Relaxed surfaces of ZrZnAl2 (P4/mmm)

Miller indices refer to the conventional cell with roughly a = 4.0 Å, c = 4.1 Å. A slab's termination, or an adsorbate's site, needn't be the most stable one. Unless it was free, the lattice is the bulk crystal's, which may come from another functional.

A (111) slab (8 Al, 4 Zn and 4 Zr atoms), relaxed in RPBE:
16
Lattice="5.8015 0 0 2.8596 5.0478 0 0 0 22.1215" pbc="T T F"
Al 5.737 1.622 7.323
Al 4.239 4.192 7.323
Zn 7.222 4.209 7.362
Zr 2.849 1.661 7.598
Zn 1.365 0.795 9.847
Al 4.321 0.81 9.853
Zr 5.738 3.344 9.878
Al 2.835 3.361 9.853
Zr 8.56 4.989 12.244
Zn 4.272 2.49 12.275
Al 7.117 2.475 12.269
Al 5.662 4.972 12.269
Zr 2.788 1.625 14.523
Al 5.702 1.663 14.799
Al 4.257 4.141 14.799
Zn 7.076 4.124 14.76

A (111) slab with Cl added as an adsorbate (8 Al, 1 Cl, 4 Zn and 4 Zr atoms), relaxed in RPBE with the first 8 atoms held:
17
Lattice="5.8015 0 0 2.8596 5.0478 0 0 0 22.1215" pbc="T T F"
Al 5.737 1.622 6.073
Al 4.239 4.192 6.073
Zn 7.222 4.209 6.112
Zr 2.849 1.661 6.348
Zn 1.365 0.795 8.597
Al 4.321 0.81 8.603
Zr 5.738 3.344 8.628
Al 2.835 3.361 8.603
Zn 4.287 2.481 11.029
Al 7.111 2.457 10.992
Al 5.666 5.043 10.952
Zr 8.571 4.955 11.017
Zr 2.777 1.725 13.342
Zn 6.912 4.195 13.317
Al 5.717 1.658 13.396
Al 4.28 4.267 13.546
Cl 3.26 3.184 15.464

A (111) slab with Cl added as an adsorbate (8 Al, 1 Cl, 4 Zn and 4 Zr atoms), relaxed in RPBE with the first 8 atoms held:
17
Lattice="5.8015 0 0 2.8596 5.0478 0 0 0 22.1215" pbc="T T F"
Al 5.737 1.622 6.073
Al 4.239 4.192 6.073
Zn 7.222 4.209 6.112
Zr 2.849 1.661 6.348
Zn 1.365 0.795 8.597
Al 4.321 0.81 8.603
Zr 5.738 3.344 8.628
Al 2.835 3.361 8.603
Al 7.139 2.45 10.989
Zn 4.265 2.485 11.017
Al 5.65 5.004 10.989
Zr 8.56 4.989 11.003
Zn 7.037 4.101 13.315
Al 5.696 1.704 13.368
Al 4.29 4.116 13.368
Zr 2.787 1.624 13.53
Cl 2.829 1.649 15.919

A (111) slab with Cl added as an adsorbate (8 Al, 1 Cl, 4 Zn and 4 Zr atoms), relaxed in RPBE with the first 8 atoms held:
17
Lattice="5.8015 0 0 2.8596 5.0478 0 0 0 22.1215" pbc="T T F"
Al 5.737 1.622 6.073
Al 4.239 4.192 6.073
Zn 7.222 4.209 6.112
Zr 2.849 1.661 6.348
Zn 1.365 0.795 8.597
Al 4.321 0.81 8.603
Zr 5.738 3.344 8.628
Al 2.835 3.361 8.603
Zn 4.242 2.472 10.959
Al 7.134 2.485 10.986
Al 5.679 4.982 10.986
Zr 8.59 5.006 11.042
Zr 2.702 1.575 13.284
Zn 7.058 4.113 13.377
Al 5.541 1.665 13.468
Al 4.18 4 13.468
Cl 1.329 0.774 15.386

A (111) slab with OH added as an adsorbate (8 Al, 1 H, 1 O, 4 Zn and 4 Zr atoms), relaxed in RPBE with the first 8 atoms held:
18
Lattice="5.8015 0 0 2.8596 5.0478 0 0 0 22.1215" pbc="T T F"
Al 5.737 1.622 6.073
Al 4.239 4.192 6.073
Zn 7.222 4.209 6.112
Zr 2.849 1.661 6.348
Zn 1.365 0.795 8.597
Al 4.321 0.81 8.603
Zr 5.738 3.344 8.628
Al 2.835 3.361 8.603
Zn 4.241 2.446 10.961
Al 7.182 2.461 10.951
Al 5.675 4.916 11.038
Zr 8.596 5.009 11.02
Zr 2.68 1.52 13.333
Al 5.523 1.785 13.33
Zn 7.154 4.018 13.345
Al 4.029 4.027 13.585
O 1.844 0.144 14.921
H 5.333 4.754 15.52

A (111) slab with OH added as an adsorbate (8 Al, 1 H, 1 O, 4 Zn and 4 Zr atoms), relaxed in RPBE with the first 8 atoms held:
18
Lattice="5.8015 0 0 2.8596 5.0478 0 0 0 22.1215" pbc="T T F"
Al 5.737 1.622 6.073
Al 4.239 4.192 6.073
Zn 7.222 4.209 6.112
Zr 2.849 1.661 6.348
Zn 1.365 0.795 8.597
Al 4.321 0.81 8.603
Zr 5.738 3.344 8.628
Al 2.835 3.361 8.603
Zn 4.237 2.47 10.949
Al 7.129 2.483 10.997
Al 5.674 4.979 10.997
Zr 8.585 5.003 11.024
Zr 2.732 1.592 13.256
Zn 7.056 4.112 13.393
Al 5.558 1.648 13.495
Al 4.172 4.024 13.495
O 1.152 0.671 14.688
H 1.168 0.68 15.662

A (111) slab with OH added as an adsorbate (8 Al, 1 H, 1 O, 4 Zn and 4 Zr atoms), relaxed in RPBE with the first 8 atoms held:
18
Lattice="5.8015 0 0 2.8596 5.0478 0 0 0 22.1215" pbc="T T F"
Al 5.737 1.622 6.073
Al 4.239 4.192 6.073
Zn 7.222 4.209 6.112
Zr 2.849 1.661 6.348
Zn 1.365 0.795 8.597
Al 4.321 0.81 8.603
Zr 5.738 3.344 8.628
Al 2.835 3.361 8.603
Al 7.146 2.45 10.997
Zn 4.261 2.483 11.038
Al 5.653 5.011 10.997
Zr 8.567 4.993 10.986
Zn 7.042 4.105 13.307
Al 5.714 1.701 13.354
Al 4.297 4.134 13.354
Zr 2.809 1.636 13.658
O 2.928 1.708 15.607
H 3.329 1.947 16.45
